Relaxed structures: amorphous W66Al29P5

A learned potential made each cell by melting and quenching, and DFT then relaxed it at 0 K.

A cell of the glass, with its volume free (29 Al, 5 P and 66 W atoms), relaxed in r2SCAN:
100
Lattice="11.5979 0 0 0 11.5979 0 0 0 11.5979" pbc="T T T"
W 1.835 2.07 0.228
Al 10.621 6.432 0.199
W 9.727 9.67 0.434
W 8.437 4.83 0.6
W 2.734 11.021 0.735
Al 6.398 6.375 0.829
Al 6.921 8.905 0.766
Al 7.399 11.351 0.782
Al 7.859 2.229 0.888
P 3.553 3.712 0.873
W 4.437 8.262 1.129
W 4.747 1.578 1.216
W 1.435 4.772 1.348
W 8.812 7.567 2.006
P 2.225 8.912 2.043
W 9.656 0.382 2.091
Al 0.02 2.356 2.198
Al 3.976 5.954 2.178
W 0.063 7.782 2.192
W 0.504 10.698 2.304
Al 5.119 10.66 2.264
W 10.577 5.191 2.54
Al 2.315 1.286 2.611
Al 6.163 3.507 2.593
Al 7.811 9.99 3.005
W 9.189 2.999 3.061
Al 7.837 5.412 3.212
W 6.282 7.746 3.243
W 7.349 1.012 3.332
W 3.383 3.669 3.402
W 1.895 5.852 3.719
W 10.255 9.625 3.665
W 3.827 8.138 3.778
W 4.85 1.304 3.882
W 2.823 10.777 3.985
Al 10.132 7.178 4.383
W 1.138 8.746 4.484
W 0.457 3.594 4.579
W 4.926 5.496 4.55
W 11.565 0.296 4.688
W 5.745 10.21 4.719
W 2.404 1.856 5.09
W 7.082 3.565 5.17
W 9.652 4.779 5.177
W 8.209 8.673 5.407
W 8.714 11.142 5.364
W 9.398 2.153 5.677
Al 7.451 6.185 5.668
Al 0.402 6.275 5.737
Al 4.574 3.053 5.925
P 3.362 9.432 5.934
W 6.538 1.107 6.059
W 5.483 7.878 6.114
Al 4.094 0.173 6.158
W 2.939 7.052 6.178
W 2.319 4.423 6.453
W 11.11 9.128 6.474
Al 0.431 1.986 6.72
W 1.539 11.133 6.811
W 5.398 5.314 7.138
Al 10.483 0.069 7.227
W 9.795 6.699 7.167
Al 6.749 10.134 7.164
W 11.209 4.262 7.337
W 8.176 4.345 7.546
Al 2.869 1.855 7.748
W 7.982 0.756 8.118
W 7.225 7.511 8.065
Al 0.91 6.334 8.201
W 9.115 9.534 8.172
W 6.072 2.898 8.253
Al 1.622 8.843 8.32
W 4.38 9.278 8.267
W 5.117 0.222 8.498
Al 9.92 2.429 8.542
W 3.581 6.541 8.665
W 2.103 4.08 9.183
P 4.479 4.284 9.344
Al 11.362 10.549 9.344
W 0.703 1.669 9.411
W 10.814 7.946 9.509
W 9.516 5.304 9.632
W 2.43 11.21 9.713
W 6.688 5.539 9.773
P 11.537 4.036 9.898
W 7.271 10.075 9.896
Al 8.062 3.159 10.054
W 3.824 1.977 10.159
W 5.604 7.96 10.287
W 6.449 1.169 10.449
W 9.162 0.633 10.544
Al 3.053 8.652 10.529
W 8.429 7.565 10.686
Al 1.419 6.522 10.782
W 4.98 10.578 11.139
W 3.963 5.935 11.223
W 5.828 3.724 11.401
W 0.632 9.118 11.456
Al 11.566 0.234 11.594
W 10.332 2.905 11.58

A cell of the glass, with its volume free (29 Al, 5 P and 66 W atoms), relaxed in r2SCAN:
100
Lattice="11.6363 0 0 0 11.6363 0 0 0 11.6363" pbc="T T T"
Al 9.407 9.283 0.348
W 2.515 11.193 0.279
W 0.199 7.93 0.547
W 7.856 0.031 0.58
Al 6.622 5.149 0.667
W 1.949 5.554 0.899
Al 4.439 6.544 1.018
W 0.03 10.727 1.047
W 2.685 2.498 1.054
Al 10.159 1.387 1.201
W 0.18 3.505 1.196
W 9.148 4.179 1.296
W 8.604 6.745 1.635
P 1.919 9.24 1.673
W 7.228 9.029 1.995
P 3.56 0.485 2.114
W 4.391 8.963 2.144
W 5.476 2.044 2.188
Al 5.898 11.143 2.21
Al 11.065 5.758 2.513
W 0.81 1.291 2.643
Al 8.139 1.834 2.59
W 4.358 4.383 2.569
W 10.389 8.359 2.728
Al 9.342 10.754 2.722
Al 7.057 4.148 3.117
W 6.247 6.767 3.089
W 1.169 7.511 3.223
W 1.646 4.368 3.288
W 10.45 3.357 3.531
Al 3.536 6.622 3.576
Al 0.323 10.312 3.654
Al 3.139 2.275 3.808
W 9.001 5.563 4.295
W 8.307 8.298 4.314
Al 2.84 9.337 4.315
W 4.369 11.61 4.284
Al 10.154 0.978 4.471
W 7.444 11.456 4.478
Al 5.42 2.335 4.814
W 5.745 9.44 4.76
Al 5.35 5.187 4.972
W 1.905 0.127 5.127
W 7.955 2.497 5.245
W 0.943 2.58 5.162
Al 10.803 7.543 5.153
W 10.035 10.113 5.503
W 0.183 5.161 5.787
Al 1.774 7.234 5.758
W 3.097 4.202 5.866
W 6.822 7.046 6.012
Al 4.242 7.8 6.037
P 7.814 4.728 6.239
W 10.236 3.173 6.411
Al 11.487 0.6 6.618
Al 0.953 9.743 6.595
W 6.084 0.307 6.724
W 3.612 10.416 6.663
W 7.933 9.588 6.753
W 8.856 0.677 6.911
W 3.552 1.669 6.882
W 5.89 3.551 6.994
W 9.513 6.125 7.193
Al 4.852 6.071 7.711
W 11.541 7.659 7.711
W 1.276 3 7.764
W 2.049 5.659 7.859
W 5.62 9.239 7.86
W 10.344 10.352 8.244
W 2.738 8.305 8.302
W 8.273 3.42 8.432
W 1.711 11.591 8.388
Al 7.519 7.287 8.548
Al 3.753 3.828 8.597
W 10.786 1.701 8.737
W 11.054 4.85 8.768
W 5.641 2.055 9.104
P 6.057 11.192 9.27
W 8.092 0.985 9.522
Al 6.148 4.733 9.578
W 8.129 9.855 9.601
W 3.661 10.46 9.658
W 2.996 1.671 9.847
W 9.987 7.729 9.82
P 4.906 8.031 9.821
Al 0.735 9.535 9.928
W 1.07 6.773 10.022
W 3.664 6.019 10.128
W 1.496 3.971 10.325
W 8.571 5.39 10.276
W 10.273 11.425 10.586
W 10.063 3.053 10.715
Al 7.387 7.696 11.138
Al 0.677 1.4 11.157
W 2.957 8.35 11.33
W 5.146 0.809 11.432
W 7.316 2.771 11.372
W 4.447 3.739 11.357
Al 10.896 5.562 11.443
W 5.655 9.739 11.517

A cell of the glass, with its volume free (29 Al, 5 P and 66 W atoms), relaxed in r2SCAN:
100
Lattice="11.6602 0 0 0 11.6602 0 0 0 11.6602" pbc="T T T"
Al 2.349 2.825 0.213
P 8.435 6.629 0.172
W 10.063 8.375 0.315
Al 4.752 4.078 0.355
W 10.691 5.429 0.445
W 8.789 1.394 0.63
Al 6.652 10.882 0.592
Al 5.264 8.652 0.677
W 11.566 2.653 0.856
W 4.32 1.401 1.138
Al 6.324 6.251 1.25
Al 0.864 9.638 1.407
Al 10.143 10.863 1.407
W 1.726 5.142 1.525
W 3.669 10.577 1.548
W 1.457 0.621 1.794
W 2.849 7.864 1.913
P 6.602 1.225 1.984
Al 9.191 3.607 1.96
W 6.525 3.616 2.14
W 8.923 6.259 2.505
W 0.076 7.043 2.489
W 4.162 5.508 2.608
W 2.929 3.121 2.804
W 10.272 1.403 3.011
W 11.421 4.238 3.022
Al 7.235 8.598 3.145
W 9.895 8.609 3.187
W 5.76 10.942 3.177
Al 3.532 0.671 3.664
W 4.612 8.246 3.81
W 2.29 9.817 3.817
W 11.331 10.72 3.808
Al 8.55 10.8 3.82
W 6.298 6.178 3.88
W 7.67 1.662 4.137
W 0.984 1.6 4.163
Al 2.144 6.882 4.22
Al 5.523 3.502 4.525
W 8.259 4.344 4.461
W 10.863 5.994 4.903
W 1.443 4.275 5.076
P 4.444 10.307 5.132
W 0.296 8.468 5.207
W 8.363 6.964 5.322
W 10.406 3.194 5.402
Al 3.216 2.458 5.547
Al 3.99 5.762 5.557
W 9.893 0.7 5.68
W 5.331 0.999 5.726
W 2.325 11.343 6.038
W 9.392 9.31 6.071
Al 5.885 8.06 6.2
P 11.529 10.75 6.227
Al 7.495 11.322 6.264
Al 6.528 5.254 6.422
W 3.214 8.496 6.531
W 7.601 2.544 6.597
W 0.874 2.166 6.695
W 1.446 6.503 6.806
W 9.003 4.833 7.149
Al 10.334 7.097 7.194
Al 4.96 3.29 7.371
W 5.004 10.648 7.476
W 2.483 4.125 7.745
W 11.511 4.585 7.723
W 0.443 9.057 7.796
W 3.205 1.21 8.013
Al 10.2 2.238 7.956
W 4.672 6.216 8.045
W 7.522 7.228 7.969
W 9.709 11.194 8.216
W 0.587 0.157 8.401
Al 6.051 1.194 8.489
W 7.337 9.848 8.488
W 2.687 10.158 8.737
W 7.033 3.917 8.927
Al 2.416 7.444 9.122
Al 9.65 8.686 9.134
W 4.947 8.491 9.249
Al 11.528 6.869 9.408
W 0.962 2.505 9.488
Al 8.443 1.496 9.6
W 9.06 5.982 9.585
P 3.715 4.834 9.746
W 4.124 2.49 10.001
Al 6.246 6.177 10.176
W 0.274 9.728 10.336
W 4.719 11.255 10.261
W 10.147 3.548 10.373
W 1.331 4.903 10.459
Al 10.992 0.733 10.721
W 7.389 8.561 10.752
W 8.875 10.751 10.764
W 2.15 0.28 10.889
W 6.402 1.922 11.143
W 2.952 9.103 11.132
Al 3.627 6.476 11.529
W 7.756 4.296 11.557
W 1.041 7.338 11.627

A cell of the glass, with its volume free (29 Al, 5 P and 66 W atoms), relaxed in r2SCAN:
100
Lattice="11.6446 0 0 0 11.6446 0 0 0 11.6446" pbc="T T T"
Al 1.595 8.348 0.005
W 0.052 6.186 0.103
Al 3.326 3.063 0.266
W 8.697 7.215 0.297
W 4.054 8.209 1.146
W 1.708 0.826 1.288
Al 10.969 2.215 1.275
P 5.652 10.125 1.302
P 9.023 0.434 1.402
W 4.414 0.58 1.446
W 1.223 4.25 1.372
Al 9.88 4.833 1.523
W 10.902 8.55 1.467
W 8.253 2.655 1.824
W 7.175 5.058 1.997
W 8.066 9.78 2.04
W 4.236 5.266 2.098
W 11.132 11.134 2.066
W 6.392 7.581 2.196
W 2.131 9.837 2.197
Al 5.621 2.846 2.348
Al 1.913 7.013 2.329
Al 6.847 0.527 2.703
Al 3.173 2.674 2.811
W 9.084 7.119 2.872
Al 0.7 2.275 3.472
W 11.451 5.869 3.455
W 5.022 10.018 3.594
Al 2.962 0.178 3.66
W 0.303 8.701 3.834
W 9.762 1.336 4.007
Al 9.313 4.371 4.02
W 2.163 4.81 3.968
Al 9.748 10.036 4.094
W 7.327 2.668 4.342
Al 6.905 6.097 4.447
W 4.835 4.259 4.474
W 3.92 6.912 4.465
Al 7.601 8.579 4.466
W 0.485 11.303 4.469
W 5.075 1.328 4.582
W 2.72 9.262 4.931
W 7.467 11.091 4.915
Al 9.999 7.517 5.273
W 2.651 2.477 5.383
W 0.037 3.866 5.476
W 1.13 6.844 5.606
W 5.47 8.672 5.934
P 5.361 11.062 6.047
W 9.766 0.019 6.233
Al 2.612 0.057 6.233
W 9.524 2.685 6.288
Al 7.505 4.381 6.417
W 5.326 5.992 6.596
Al 7.144 1.324 6.721
W 0.356 1.358 6.743
W 2.725 4.971 6.655
W 0.79 9.842 6.684
Al 9.952 5.401 6.801
W 5.065 3.351 6.888
Al 8.013 9.644 6.94
W 7.899 7.035 7.019
W 3.091 7.549 7.274
W 4.554 0.933 7.74
Al 10.815 7.858 7.727
W 3.845 9.981 7.747
W 2.421 2.624 8.101
W 0.056 4 8.103
W 5.819 7.881 8.534
W 10.68 10.41 8.531
Al 9.009 3.607 8.715
W 1.798 0.172 8.858
W 10.568 1.387 8.937
W 6.499 4.875 8.87
W 3.942 5.491 9.08
W 1.514 9.198 9.118
W 6.846 2.053 9.218
W 1.19 6.633 9.177
W 8.677 8.723 9.228
Al 8.302 11.478 9.151
P 4.582 3.168 9.345
W 9.803 6.064 9.443
Al 5.761 10.617 9.515
P 7.486 6.759 9.908
W 3.826 8.086 10.099
Al 1.705 4.28 10.162
W 4.142 1.041 10.366
Al 10.921 8.305 10.397
W 0.941 1.884 10.592
W 10.764 3.858 10.776
W 9.005 1.896 10.985
W 8.061 4.552 11.084
Al 0.283 10.844 11.064
Al 3.045 10.48 11.23
W 6.63 8.775 11.265
W 9.279 10.224 11.38
W 6.023 2.885 11.468
Al 5.6 6.082 11.485
W 6.832 0.232 11.639
W 2.867 6.008 11.599

A cell of the glass, with its volume free (29 Al, 5 P and 66 W atoms), relaxed in r2SCAN:
100
Lattice="11.6244 0 0 0 11.6244 0 0 0 11.6244" pbc="T T T"
P 2.352 3.054 0.198
W 8.542 4.268 0.195
W 1.328 10.259 0.285
W 8.338 10.924 0.441
W 1.181 5.231 0.472
P 10.847 3.98 0.704
W 3.895 9.071 0.694
W 4.687 2.145 0.825
P 6.181 4.221 0.976
P 2.749 6.949 0.978
W 10.004 1.747 1.165
W 7.269 1.927 1.15
W 6.495 8.428 1.217
W 1.105 1.195 1.34
Al 5.876 11.107 1.289
Al 0.333 7.967 1.356
W 9.274 8.275 1.673
W 10.47 10.66 1.802
W 4.843 6.281 1.905
W 7.707 5.996 2.129
W 3.336 11.515 2.166
W 10.417 5.87 2.348
W 3.079 3.684 2.463
W 9.105 3.29 2.995
W 0.178 3.545 2.998
W 1.575 5.992 3.016
Al 8.33 0.607 3.135
W 2.558 8.517 3.063
Al 1 10.637 3.141
Al 5.028 9.574 3.313
W 7.743 9.605 3.299
W 6.009 4.032 3.398
W 5.432 0.993 3.462
Al 10.942 1.087 3.611
Al 11.544 8.069 3.801
Al 1.902 1.687 3.939
W 6.245 6.825 4.189
Al 3.898 5.529 4.417
W 8.997 7.465 4.382
W 10.067 10.201 4.424
W 3.071 11.175 4.742
W 11.006 5.627 4.826
Al 8.225 4.795 4.872
W 4.253 2.81 5.004
W 1.645 4.021 5.185
W 6.985 2.356 5.331
W 1.817 6.908 5.478
W 3.608 8.793 5.476
W 7.622 11.176 5.482
Al 0.917 9.725 5.643
W 9.346 1.343 5.728
Al 6.281 8.969 5.768
Al 5.857 4.746 6.13
W 5.128 0.196 6.167
Al 10.665 3.439 6.217
W 0.481 0.703 6.342
P 7.412 6.802 6.281
W 10.936 7.923 6.437
W 2.94 1.672 6.926
Al 4.322 6.824 6.987
W 9.822 10.514 7.002
W 3.278 4.471 7.143
W 9.416 5.802 7.058
Al 0.549 5.509 7.289
Al 2.487 10.712 7.333
W 7.979 3.568 7.574
Al 5.369 2.628 7.654
W 1.871 7.946 7.946
W 4.56 9.262 7.902
W 7.597 1.064 7.97
W 1.006 3.019 7.984
Al 8.819 8.285 8.028
W 7.018 10.161 7.998
Al 10.491 1.293 8.366
Al 6.374 7.576 8.641
W 4.555 0.203 8.72
W 0.188 10.113 8.714
W 5.254 5.101 8.914
Al 10.946 7.165 9.006
Al 10.281 4.139 9.127
W 1.647 0.638 9.363
W 2.08 5.151 9.525
W 8.166 5.823 9.484
Al 9.013 10.765 9.524
W 3.422 2.731 9.656
Al 3.884 7.337 9.82
Al 2.786 9.77 9.762
W 6.557 3.302 10.181
W 8.807 1.808 10.327
W 5.6 9.671 10.423
Al 6.45 0.599 10.544
W 0.377 2.679 10.544
W 1.351 7.713 10.63
W 8.039 8.281 10.667
W 10.973 0.18 10.919
Al 10.581 9.141 11.028
W 3.735 0.11 11.181
Al 6.234 6.372 11.171
W 4.077 4.79 11.391
W 10.224 6.421 11.399

A cell of the glass, with its volume free (29 Al, 5 P and 66 W atoms), relaxed in r2SCAN:
100
Lattice="11.6446 0 0 0 11.6446 0 0 0 11.6446" pbc="T T T"
P 0.262 6.902 0.122
W 2.648 6.263 0.631
W 8.985 3.915 0.707
W 7.333 6.445 0.838
Al 4.764 1.89 0.886
W 1.925 10.817 0.868
W 1.171 1.857 1.017
W 0.216 4.387 0.964
Al 6.348 8.903 1.101
W 10.518 11.091 1.116
W 3.6 8.823 1.385
W 7.52 11.281 1.351
W 10.009 6.573 1.56
P 7.846 2.035 1.778
W 8.976 9.055 1.805
W 0.698 8.641 1.882
W 5.045 6.533 1.974
W 10.402 1.974 2.082
W 3.233 4.152 2.06
W 4.898 10.94 2.117
W 6.069 3.961 2.485
P 8.178 5.167 2.609
Al 3.046 1 2.79
W 0.631 5.944 2.943
W 0.433 0.045 3.183
Al 2.843 7.223 3.159
W 6.184 1.293 3.297
Al 7.247 7.424 3.293
W 10.275 4.316 3.355
W 1.278 3.066 3.5
Al 2.515 10.076 3.652
W 9.145 11.569 3.716
W 10.694 9.494 3.823
W 6.993 10.013 3.827
W 4.828 8.645 4.047
Al 8.574 2.393 4.242
Al 9.807 6.975 4.235
W 3.897 2.947 4.452
Al 5.321 5.631 4.535
Al 2.471 5.291 4.738
Al 11.106 2.038 4.914
W 8.027 5.007 4.939
W 4.635 11.553 4.877
W 1.266 7.826 5.05
W 2.014 0.825 5.218
W 6.309 2.984 5.532
Al 11.287 5.233 5.595
Al 7.093 0.364 5.746
Al 8.812 9.672 5.831
Al 0.41 10.451 5.933
W 7.401 7.336 6.008
W 1.63 3.339 6.19
W 3.837 7.33 6.317
W 9.664 0.551 6.385
W 3.085 9.938 6.359
W 10.802 7.988 6.469
Al 5.904 9.445 6.522
W 9.228 3.204 6.709
W 4.094 4.739 6.741
W 4.195 2.117 7.003
Al 6.99 4.748 7.311
W 1.562 5.876 7.256
P 2.572 0.473 7.484
Al 9.318 5.825 7.51
W 0.258 1.353 7.664
W 1.471 8.484 7.922
W 6.984 1.903 7.982
W 5.738 6.978 8.042
W 11.289 3.975 8.123
W 7.959 10.897 8.093
W 5.163 11.348 8.098
W 8.626 8.33 8.259
Al 10.743 10.32 8.302
Al 2.475 3.496 8.606
W 4.039 8.889 8.73
Al 9.597 1.299 8.837
Al 11.15 7.136 8.926
W 5.222 4.107 9.032
W 3.367 6.166 9.218
W 8.626 3.719 9.313
W 2.004 10.75 9.312
Al 6.506 9.259 9.594
W 4.434 1.65 9.715
Al 7.273 5.94 9.908
W 1.068 5.281 10.097
Al 6.611 0.229 10.383
W 11.575 0.358 10.481
W 9.028 10.579 10.484
W 11.107 2.96 10.57
W 9.908 5.614 10.562
Al 6.643 2.839 10.832
W 2.175 8.344 10.768
W 11.368 9.292 10.844
P 2.513 0.904 10.89
Al 4.928 7.514 10.968
Al 8.755 8.016 10.972
W 4.35 10.432 10.977
W 2.748 3.518 11.16
W 8.864 1.442 11.296
Al 5.06 4.829 11.636
